Relaxed structures: Fm-3m ZrB12(110) on Fd-3m Gd2Sn2O7(110)

2 cells of ZrB12(110) on 1 of Gd2Sn2O7(110), with [001] along [1-10]; the film is strained by −0.2% and −0.2% in the plane and +0.1% along its normal. The learned potential PET-MAD placed the film on the substrate, for up to three pairs of terminations. DFT then relaxed up to 6 Å on each side of the interface, with the rest of the substrate held and the rest of the film rigid, and the same atoms of each slab alone.

The strained slab of Fm-3m ZrB12(110) alone (96 B and 8 Zr atoms), relaxed in r2SCAN+rVV10:
104
Lattice="7.375 0 0 0 10.4299 0 0 0 22.4" pbc="T T F"
B 2.551 4.35 6.546
B 0.85 4.35 6.546
B 0.849 9.565 6.546
B 2.551 9.564 6.546
B 0.262 2.806 6.638
B 3.138 2.805 6.639
B 0.261 8.022 6.639
B 3.139 8.021 6.64
B 5.388 0.422 6.739
B 5.388 5.636 6.739
B 4.319 1.749 7.117
B 6.456 1.75 7.117
B 4.32 6.963 7.117
B 6.455 6.964 7.117
B 3.901 5.16 7.292
B 6.875 5.161 7.292
B 3.901 10.375 7.291
B 6.875 10.376 7.292
B 1.7 3.099 7.48
B 1.7 8.313 7.48
B 5.388 4.354 7.957
B 5.388 9.569 7.957
B 5.388 2.671 8.104
B 5.388 7.886 8.105
Zr 1.7 0.809 8.34
Zr 1.7 6.024 8.34
B 4.228 1.72 9.051
B 6.548 1.72 9.05
B 1.7 3.238 9.15
B 4.11 5.147 9.068
B 6.667 5.147 9.068
B 4.228 6.934 9.05
B 6.548 6.935 9.05
B 1.7 8.453 9.149
B 4.11 10.362 9.068
B 6.667 10.362 9.068
B 5.388 0.717 9.943
B 0.469 4.272 9.918
B 2.932 4.272 9.918
B 5.388 5.932 9.943
B 0.469 9.487 9.918
B 2.932 9.487 9.918
B 0.35 2.514 9.97
B 3.05 2.514 9.969
B 0.35 7.729 9.969
B 3.05 7.729 9.969
B 1.7 1.663 10.749
B 1.7 6.878 10.749
B 1.701 5.176 10.782
B 1.701 10.391 10.782
Zr 5.387 3.446 10.958
Zr 5.387 8.661 10.958
B 5.389 0.806 11.67
B 0.45 2.501 11.719
B 2.95 2.501 11.718
B 0.48 4.264 11.72
B 2.921 4.264 11.72
B 5.389 6.02 11.67
B 0.45 7.716 11.719
B 2.95 7.716 11.718
B 0.48 9.479 11.72
B 2.921 9.479 11.72
B 4.105 5.145 12.517
B 6.673 5.146 12.518
B 4.105 10.36 12.517
B 6.673 10.361 12.518
B 4.127 1.681 12.591
B 6.651 1.68 12.594
B 4.127 6.896 12.591
B 6.651 6.895 12.594
B 1.7 3.322 12.659
B 1.7 8.537 12.659
Zr 1.703 0.741 13.203
Zr 1.703 5.956 13.203
B 5.388 2.641 13.358
B 5.389 4.341 13.4
B 5.388 7.855 13.358
B 5.389 9.556 13.4
B 4.049 0.007 14.273
B 6.729 0.009 14.273
B 4.049 5.222 14.273
B 6.729 5.224 14.273
B 4.333 1.783 14.442
B 6.444 1.783 14.442
B 1.7 3.145 14.387
B 4.333 6.998 14.442
B 6.444 6.998 14.442
B 1.7 8.36 14.387
B 5.388 0.62 15.144
B 5.388 5.835 15.144
B 0.49 4.336 15.228
B 2.912 4.338 15.23
B 0.49 9.551 15.228
B 2.912 9.553 15.23
B 0.278 2.681 15.312
B 3.122 2.681 15.312
B 0.278 7.896 15.312
B 3.122 7.896 15.312
B 1.698 0.169 15.748
B 1.7 1.807 15.659
Zr 5.387 3.6 15.681
B 1.698 5.384 15.748
B 1.7 7.022 15.659
Zr 5.387 8.815 15.681

The interface (96 B, 20 Gd, 70 O, 20 Sn and 8 Zr atoms), relaxed in r2SCAN+rVV10:
214
Lattice="7.375 0 0 0 10.4299 0 0 0 43.2" pbc="T T F"
O 1.717 2.606 6.835
O 5.655 2.608 6.836
Sn 7.374 3.713 7.094
Gd 3.686 3.908 7.143
O 1.496 5.179 7.258
O 5.879 5.178 7.258
O 3.687 5.889 8.492
Sn 1.758 6.423 8.828
Sn 5.617 6.423 8.828
O 0 7.39 8.796
O 3.686 10.334 8.782
Gd 1.851 1.314 8.864
Gd 5.525 1.315 8.862
O 3.686 2.787 8.91
O -0.001 2.985 8.938
O 7.374 0.163 8.95
O 2.146 7.835 10.246
O 5.227 7.836 10.246
O 1.62 5.188 10.419
O 5.757 5.188 10.419
Sn 3.687 9.184 10.521
Gd 0 9.181 10.565
Sn 0.001 3.899 10.707
Gd 3.689 3.805 10.812
O 1.586 2.621 10.981
O 5.789 2.622 10.983
O 2.111 10.4 10.981
O 5.262 10.401 10.982
O 0 0.397 12.501
Sn 1.844 1.304 12.501
Sn 5.531 1.304 12.501
O 3.688 2.21 12.501
O 0 4.818 12.501
O 3.688 5.215 12.501
Gd 1.844 6.519 12.501
Gd 5.531 6.519 12.501
O 0 7.822 12.501
O 3.688 8.22 12.501
O 2.125 0 14.064
O 5.25 0 14.064
O 1.563 2.608 14.064
O 5.812 2.608 14.064
Sn 0 3.911 14.345
Gd 3.688 3.911 14.345
Gd 0 9.126 14.345
Sn 3.688 9.126 14.345
O 1.563 5.215 14.626
O 5.812 5.215 14.626
O 2.125 7.822 14.626
O 5.25 7.822 14.626
O 0 0 16.188
Gd 1.844 1.304 16.188
Gd 5.531 1.304 16.188
O 3.688 2.608 16.188
O 0 3.005 16.188
O 3.688 5.612 16.188
Sn 1.844 6.519 16.188
Sn 5.531 6.519 16.188
O 0 7.425 16.188
O 3.688 10.033 16.188
O 1.563 5.215 17.751
O 5.812 5.215 17.751
O 2.125 7.822 17.751
O 5.25 7.822 17.751
Sn 0 3.911 18.032
Gd 3.688 3.911 18.032
Gd 0 9.126 18.032
Sn 3.688 9.126 18.032
O 2.125 0 18.313
O 5.25 0 18.313
O 1.563 2.608 18.313
O 5.812 2.608 18.313
O 7.37 0.41 19.825
Sn 1.83 1.289 19.846
O 3.689 5.254 19.819
Gd 1.844 6.547 19.834
Gd 5.532 6.537 19.849
Sn 5.544 1.292 19.869
O 3.693 2.211 19.882
O 7.346 4.792 19.893
O 7.369 7.822 19.887
O 3.688 8.212 19.923
O 2.097 10.365 21.335
O 1.529 2.592 21.392
O 5.255 10.362 21.352
O 5.836 2.57 21.476
Gd 3.707 3.883 21.617
Sn 7.372 3.886 21.762
Gd 7.337 9.13 21.822
Sn 3.677 9.157 21.809
O 1.591 5.187 21.928
O 5.794 5.185 22.013
O 2.103 7.858 22.098
O 5.223 7.837 22.161
Gd 1.856 1.26 23.35
O 7.341 0.148 23.419
O 3.632 2.737 23.422
Gd 5.425 1.216 23.497
Sn 1.788 6.437 23.461
O 3.654 10.233 23.543
O 3.662 5.688 23.574
Sn 5.558 6.43 23.579
O 7.362 7.29 23.604
O 0.18 3.199 23.712
O 5.587 5.167 25.175
Gd 3.687 3.886 25.288
O 1.657 5.46 25.252
O 1.912 2.057 25.515
O 5.204 2.191 25.506
Sn 0.497 3.637 25.714
B 5.83 4.639 26.516
B 5.79 2.829 26.57
Zr 1.812 1.003 27.306
Zr 1.742 6.266 27.272
B 5.506 9.692 27.289
B 5.476 7.998 27.38
B 4.106 7.05 27.699
B 4.221 0.18 27.83
B 6.756 0.246 27.834
B 6.713 1.975 27.829
B 6.867 7.137 27.79
B 1.804 9.069 27.837
B 1.766 3.894 27.909
B 4.516 5.399 27.922
B 6.557 5.456 27.901
B 4.088 1.766 28.108
B 2.882 7.97 28.617
B 0.564 2.809 28.718
B 2.985 2.83 28.707
B 3.208 4.566 28.733
B 5.48 6.591 28.724
B 0.712 8.02 28.667
B 5.502 1.115 28.799
B 0.415 4.578 28.793
B 3.074 9.746 28.789
B 0.541 9.796 28.77
B 1.817 5.415 29.596
B 1.806 0.234 29.69
B 1.793 1.925 29.662
B 1.809 7.105 29.691
Zr 5.519 3.655 29.796
Zr 5.54 9.048 29.819
B 5.496 6.46 30.437
B 5.51 1.123 30.483
B 0.569 2.846 30.531
B 3.047 2.844 30.528
B 3.092 4.615 30.536
B 0.579 8.052 30.505
B 3.067 8.061 30.467
B 0.536 4.616 30.551
B 0.559 9.819 30.554
B 3.073 9.824 30.552
B 4.288 5.475 31.331
B 6.711 5.477 31.337
B 4.253 0.243 31.37
B 6.759 0.24 31.379
B 4.239 2.014 31.354
B 6.765 2.014 31.357
B 1.813 3.754 31.432
B 4.228 7.253 31.35
B 6.771 7.251 31.355
B 1.822 8.937 31.43
Zr 1.812 1.121 32.242
B 5.504 2.888 32.246
B 5.499 4.566 32.245
Zr 1.812 6.335 32.242
B 5.504 8.103 32.246
B 5.499 9.781 32.245
B 4.266 0.243 33.136
B 6.735 0.242 33.135
B 4.211 2.009 33.116
B 6.791 2.008 33.116
B 1.813 3.738 33.124
B 4.266 5.457 33.136
B 6.735 5.457 33.135
B 4.211 7.224 33.116
B 6.791 7.223 33.116
B 1.813 8.953 33.124
B 5.5 1.222 33.971
B 0.572 2.826 34.035
B 3.055 2.825 34.035
B 0.53 4.585 33.977
B 3.099 4.583 33.978
B 5.5 6.436 33.971
B 0.572 8.041 34.035
B 3.055 8.04 34.035
B 0.53 9.8 33.977
B 3.099 9.798 33.978
Zr 5.502 3.707 34.622
Zr 5.502 8.921 34.622
B 1.814 1.85 34.865
B 1.814 7.065 34.865
B 1.813 0.149 35.047
B 1.813 5.364 35.047
B 5.497 1.472 35.685
B 0.338 4.549 35.737
B 3.29 4.551 35.74
B 5.497 6.687 35.685
B 0.338 9.764 35.737
B 3.29 9.766 35.74
B 0.847 2.772 35.988
B 2.776 2.773 35.989
B 0.847 7.987 35.988
B 2.776 7.987 35.989
B 4.665 0.159 36.424
B 6.34 0.163 36.424
B 3.96 1.691 36.368
B 7.034 1.699 36.375
B 1.814 4.149 36.397
B 4.665 5.374 36.424
B 6.34 5.378 36.424
B 3.96 6.906 36.368
B 7.034 6.914 36.375
B 1.814 9.364 36.397

The strained slab of Fm-3m ZrB12(110) alone (96 B and 8 Zr atoms), relaxed in r2SCAN+rVV10:
104
Lattice="7.375 0 0 0 10.4299 0 0 0 22.4" pbc="T T F"
B 5.411 4.281 6.621
B 5.411 9.494 6.621
Zr 1.728 0.893 6.677
B 5.419 2.674 6.721
Zr 1.728 6.107 6.677
B 5.419 7.888 6.721
B 4.015 1.79 7.076
B 6.818 1.787 7.075
B 4.015 7.004 7.076
B 6.819 7.002 7.075
B 4.246 0.148 7.2
B 6.585 0.145 7.205
B 1.729 3.868 7.207
B 4.243 5.362 7.198
B 6.588 5.36 7.204
B 1.729 9.085 7.207
B 5.417 1.31 8.015
B 0.669 2.716 7.965
B 2.79 2.716 7.965
B 5.417 6.524 8.014
B 0.67 7.931 7.965
B 2.789 7.931 7.965
B 0.388 4.472 8.123
B 3.071 4.473 8.122
B 0.386 9.687 8.124
B 3.072 9.687 8.122
B 1.729 0.13 8.963
B 1.73 1.827 9.019
B 1.729 5.345 8.965
B 1.73 7.042 9.02
Zr 5.419 3.723 9.181
Zr 5.419 8.938 9.181
B 5.417 1.14 9.741
B 5.417 6.354 9.74
B 0.48 2.784 9.812
B 2.98 2.784 9.812
B 0.48 7.999 9.811
B 2.98 7.999 9.811
B 2.996 4.55 9.888
B 0.464 4.55 9.889
B 0.464 9.765 9.889
B 2.996 9.765 9.888
B 4.194 0.202 10.67
B 6.64 0.202 10.67
B 4.159 1.977 10.667
B 6.676 1.976 10.666
B 4.194 5.417 10.67
B 6.64 5.416 10.67
B 4.16 7.192 10.667
B 6.676 7.191 10.666
B 1.73 3.668 10.758
B 1.73 8.883 10.758
Zr 1.728 1.067 11.567
B 5.42 2.835 11.571
B 5.416 4.513 11.57
Zr 1.728 6.282 11.567
B 5.42 8.05 11.571
B 5.416 9.728 11.57
B 4.128 1.956 12.44
B 6.707 1.955 12.44
B 1.729 3.685 12.448
B 4.128 7.171 12.44
B 6.707 7.17 12.44
B 1.729 8.9 12.448
B 4.182 0.19 12.46
B 6.651 0.189 12.459
B 4.182 5.405 12.46
B 6.651 5.404 12.459
B 5.417 1.169 13.295
B 0.446 4.532 13.301
B 3.015 4.53 13.302
B 5.417 6.383 13.295
B 0.446 9.747 13.301
B 3.015 9.745 13.302
B 0.489 2.773 13.359
B 2.971 2.772 13.36
B 0.489 7.988 13.359
B 2.971 7.987 13.36
Zr 5.418 3.654 13.946
Zr 5.418 8.868 13.946
B 1.73 1.797 14.19
B 1.73 7.012 14.19
B 1.73 0.097 14.372
B 1.73 5.312 14.372
B 5.414 1.419 15.009
B 5.414 6.634 15.009
B 0.255 4.496 15.061
B 3.206 4.498 15.064
B 0.255 9.711 15.061
B 3.206 9.713 15.064
B 0.764 2.719 15.313
B 2.693 2.72 15.313
B 0.764 7.934 15.313
B 2.693 7.935 15.313
B 4.582 0.106 15.749
B 6.256 0.11 15.749
B 3.876 1.638 15.693
B 6.95 1.646 15.699
B 1.73 4.096 15.721
B 4.582 5.321 15.749
B 6.256 5.325 15.749
B 3.876 6.853 15.693
B 6.95 6.861 15.699
B 1.73 9.311 15.721

The interface (96 B, 20 Gd, 70 O, 20 Sn and 8 Zr atoms), relaxed in r2SCAN+rVV10:
214
Lattice="7.375 0 0 0 10.4299 0 0 0 44.8" pbc="T T F"
O 1.717 2.606 7.038
O 5.655 2.608 7.038
Sn 7.374 3.713 7.297
Gd 3.686 3.908 7.345
O 1.496 5.179 7.46
O 5.879 5.178 7.461
O 3.687 5.889 8.694
Sn 1.758 6.423 9.03
Sn 5.617 6.423 9.03
O 0 7.39 8.998
O 3.686 10.334 8.984
Gd 1.851 1.314 9.066
Gd 5.525 1.315 9.064
O 3.686 2.787 9.112
O -0.001 2.985 9.141
O 7.374 0.163 9.152
O 2.146 7.835 10.448
O 5.227 7.836 10.448
O 1.62 5.188 10.621
O 5.757 5.188 10.621
Sn 3.687 9.184 10.723
Gd 0 9.181 10.767
Sn 0.001 3.899 10.909
Gd 3.689 3.805 11.014
O 1.586 2.621 11.183
O 5.789 2.622 11.185
O 2.111 10.4 11.184
O 5.262 10.401 11.184
O 0 0.397 12.703
Sn 1.844 1.304 12.703
Sn 5.531 1.304 12.703
O 3.688 2.21 12.703
O 0 4.818 12.703
O 3.688 5.215 12.703
Gd 1.844 6.519 12.703
Gd 5.531 6.519 12.703
O 0 7.822 12.703
O 3.688 8.22 12.703
O 2.125 0 14.266
O 5.25 0 14.266
O 1.563 2.608 14.266
O 5.812 2.608 14.266
Sn 0 3.911 14.547
Gd 3.688 3.911 14.547
Gd 0 9.126 14.547
Sn 3.688 9.126 14.547
O 1.563 5.215 14.828
O 5.812 5.215 14.828
O 2.125 7.822 14.828
O 5.25 7.822 14.828
O 0 0 16.391
Gd 1.844 1.304 16.391
Gd 5.531 1.304 16.391
O 3.688 2.608 16.391
O 0 3.005 16.391
O 3.688 5.612 16.391
Sn 1.844 6.519 16.391
Sn 5.531 6.519 16.391
O 0 7.425 16.391
O 3.688 10.033 16.391
O 1.563 5.215 17.954
O 5.812 5.215 17.954
O 2.125 7.822 17.954
O 5.25 7.822 17.954
Sn 0 3.911 18.235
Gd 3.688 3.911 18.235
Gd 0 9.126 18.235
Sn 3.688 9.126 18.235
O 2.125 0 18.515
O 5.25 0 18.515
O 1.563 2.608 18.515
O 5.812 2.608 18.515
O 7.372 0.393 20.041
O 3.682 5.257 20.013
Sn 1.82 1.281 20.061
Sn 5.551 1.284 20.059
O 3.686 2.191 20.057
O 0.006 4.8 20.099
Gd 1.848 6.564 20.057
Gd 5.521 6.565 20.058
O 7.373 7.835 20.091
O 3.686 8.251 20.131
O 1.531 2.592 21.618
O 5.83 2.595 21.629
O 2.11 10.418 21.599
O 5.256 10.416 21.588
Gd 3.677 3.788 21.725
Sn 7.373 3.904 21.956
Sn 3.685 9.19 22.044
Gd 7.373 9.175 22.024
O 5.73 5.199 22.13
O 1.64 5.197 22.16
O 2.113 7.871 22.282
O 5.265 7.873 22.284
O 7.361 0.159 23.663
Gd 1.872 1.298 23.713
Gd 5.479 1.302 23.676
O 3.639 2.84 23.651
Sn 1.785 6.482 23.706
Sn 5.607 6.469 23.693
O 0.006 7.389 23.826
O 3.683 10.29 23.78
O 0.029 2.995 23.852
O 3.697 6.206 24.221
O 5.832 5.009 25.017
O 1.595 5.075 25.103
Gd 3.701 4.132 25.464
Sn 0.072 3.889 25.674
O 5.187 2.276 25.795
O 1.962 2.336 25.943
B 4.686 1.762 26.932
B 2.521 1.73 27.062
B 5.456 5.017 27.694
B 2.021 7.741 27.748
B 2.147 0.191 27.77
B 6.837 4.092 27.759
B 2.711 6.261 27.847
B 5.064 0.435 27.852
B 4.744 6.461 27.892
B 1.061 9.172 27.969
B 3.63 2.711 28.084
B 3.711 4.711 28.112
B 3.731 7.892 28.197
B 3.732 9.716 28.236
Zr 7.331 0.893 28.838
Zr 7.36 6.28 28.84
B 2.415 1.832 29.131
B 4.858 1.907 29.251
B 7.339 3.719 29.299
B 0.019 8.916 29.367
B 2.552 0.071 29.458
B 4.88 0.138 29.451
B 2.67 5.341 29.485
B 4.752 5.361 29.473
B 2.44 7.09 29.454
B 4.872 7.16 29.498
B 1.224 2.697 30.102
B 6.079 2.735 30.175
B 1.352 4.482 30.223
B 6.16 7.966 30.228
B 3.673 1.12 30.32
B 6.013 4.495 30.305
B 1.238 7.942 30.297
B 1.33 9.694 30.347
B 6.098 9.738 30.306
B 3.698 6.349 30.451
B 7.363 1.873 31.109
B 0.003 5.358 31.089
B 0.01 0.181 31.172
B 7.368 7.051 31.174
Zr 3.71 8.893 31.305
Zr 3.691 3.689 31.44
B 3.691 1.079 32.002
B 1.258 2.764 31.983
B 6.117 2.76 32.044
B 1.265 4.531 32.031
B 6.116 4.54 32.083
B 3.699 6.277 32.076
B 1.231 7.963 32.073
B 6.138 7.966 32.076
B 1.25 9.755 32.096
B 6.119 9.754 32.083
B 2.444 0.17 32.883
B 4.939 0.175 32.943
B 2.445 1.94 32.883
B 4.94 1.934 32.943
B -0.001 3.661 32.94
B 2.444 5.385 32.883
B 4.939 5.39 32.943
B 4.94 7.149 32.943
B 2.445 7.155 32.883
B -0.001 8.876 32.94
Zr 0.049 1.059 33.632
Zr 0.049 6.274 33.632
B 3.681 2.821 33.808
B 3.681 4.507 33.809
B 3.681 8.036 33.808
B 3.681 9.722 33.809
B 2.393 0.173 34.649
B 7.348 3.66 34.605
B 2.393 5.388 34.649
B 7.348 8.875 34.605
B 2.396 1.943 34.653
B 2.396 7.158 34.653
B 4.912 0.167 34.789
B 4.905 1.945 34.792
B 4.912 5.382 34.789
B 4.905 7.16 34.792
B 1.163 2.757 35.496
B 1.161 4.574 35.492
B 1.163 7.971 35.496
B 1.161 9.789 35.492
B 6.16 2.784 35.592
B 6.169 4.547 35.59
B 6.16 7.999 35.592
B 6.169 9.762 35.59
B 3.609 1.052 35.675
B 3.609 6.267 35.675
Zr 3.576 3.669 36.13
Zr 3.576 8.884 36.13
B 7.312 2.117 36.832
B 7.317 5.211 36.831
B 7.312 7.332 36.832
B 7.317 10.426 36.831
B 2.541 1.056 37.108
B 6.168 3.671 37.095
B 2.541 6.27 37.108
B 6.168 8.886 37.095
B 1.566 2.646 37.261
B 1.567 4.684 37.255
B 1.566 7.861 37.261
B 1.567 9.899 37.255
B 0.255 3.665 37.824
B 0.255 8.88 37.824

The strained slab of Fm-3m ZrB12(110) alone (96 B and 8 Zr atoms), relaxed in r2SCAN+rVV10:
104
Lattice="7.375 0 0 0 10.4299 0 0 0 24" pbc="T T F"
B 6.012 7.596 6.737
B 1.546 7.538 6.817
B 5.18 1.933 6.911
B 4.338 0.542 7.045
B 0.08 8.296 7.03
B 4.422 3.511 7.095
B 2.71 6.49 7.241
B 2.561 0.693 7.303
B 3.47 2.122 7.284
B 4.777 6.659 7.301
B 3.878 5.105 7.414
B 6.145 3.077 7.551
B 3.624 8.009 7.839
B 3.612 9.719 7.821
Zr 0.049 0.983 8.199
Zr 7.326 6.264 8.356
B 7.247 3.662 8.727
B 7.35 8.815 8.723
B 4.876 0.147 8.849
B 2.509 1.858 8.787
B 4.892 1.907 8.799
B 2.629 5.41 8.763
B 2.42 0.13 8.906
B 4.793 5.5 8.861
B 2.402 7.115 8.9
B 4.889 7.207 8.98
B 1.293 4.525 9.541
B 1.258 2.748 9.589
B 6.129 9.779 9.642
B 6.017 2.821 9.728
B 6.016 4.598 9.709
B 1.21 7.972 9.726
B 1.196 9.731 9.688
B 3.676 1.06 9.824
B 6.098 8.028 9.768
B 3.66 6.33 9.871
B 7.356 1.911 10.537
B 7.348 0.223 10.581
B 7.364 5.415 10.585
B 7.352 7.107 10.644
Zr 3.687 8.932 10.556
Zr 3.662 3.663 10.843
B 1.24 2.772 11.437
B 1.248 4.539 11.433
B 3.689 1.071 11.473
B 6.105 2.76 11.511
B 6.097 4.552 11.508
B 3.677 6.284 11.496
B 1.24 8.002 11.488
B 6.105 7.991 11.532
B 1.218 9.774 11.477
B 6.099 9.768 11.482
B 2.425 0.171 12.312
B 2.426 1.941 12.312
B 2.425 5.385 12.312
B 2.426 7.156 12.312
B 4.92 0.176 12.372
B 4.921 1.935 12.372
B 7.355 3.662 12.369
B 4.92 5.391 12.372
B 4.921 7.149 12.372
B 7.355 8.877 12.369
Zr 0.03 1.06 13.061
Zr 0.03 6.275 13.061
B 3.662 2.821 13.237
B 3.662 4.508 13.238
B 3.662 8.037 13.237
B 3.662 9.723 13.238
B 7.329 3.661 14.033
B 7.329 8.875 14.033
B 2.374 0.174 14.078
B 2.377 1.944 14.082
B 2.374 5.389 14.078
B 2.377 7.159 14.082
B 4.893 0.168 14.217
B 4.886 1.945 14.221
B 4.893 5.383 14.217
B 4.886 7.16 14.221
B 1.144 2.757 14.925
B 1.142 4.574 14.921
B 1.144 7.972 14.925
B 1.142 9.789 14.921
B 6.141 2.785 15.02
B 6.15 4.547 15.019
B 6.141 8 15.02
B 6.15 9.762 15.019
B 3.59 1.053 15.103
B 3.59 6.268 15.103
Zr 3.557 3.67 15.559
Zr 3.557 8.885 15.559
B 7.293 2.117 16.261
B 7.298 5.211 16.259
B 7.293 7.332 16.261
B 7.298 10.426 16.259
B 2.522 1.056 16.537
B 6.149 3.672 16.524
B 2.522 6.271 16.537
B 6.149 8.887 16.524
B 1.547 2.646 16.69
B 1.548 4.685 16.684
B 1.547 7.861 16.69
B 1.548 9.9 16.684
B 0.236 3.665 17.253
B 0.236 8.88 17.253
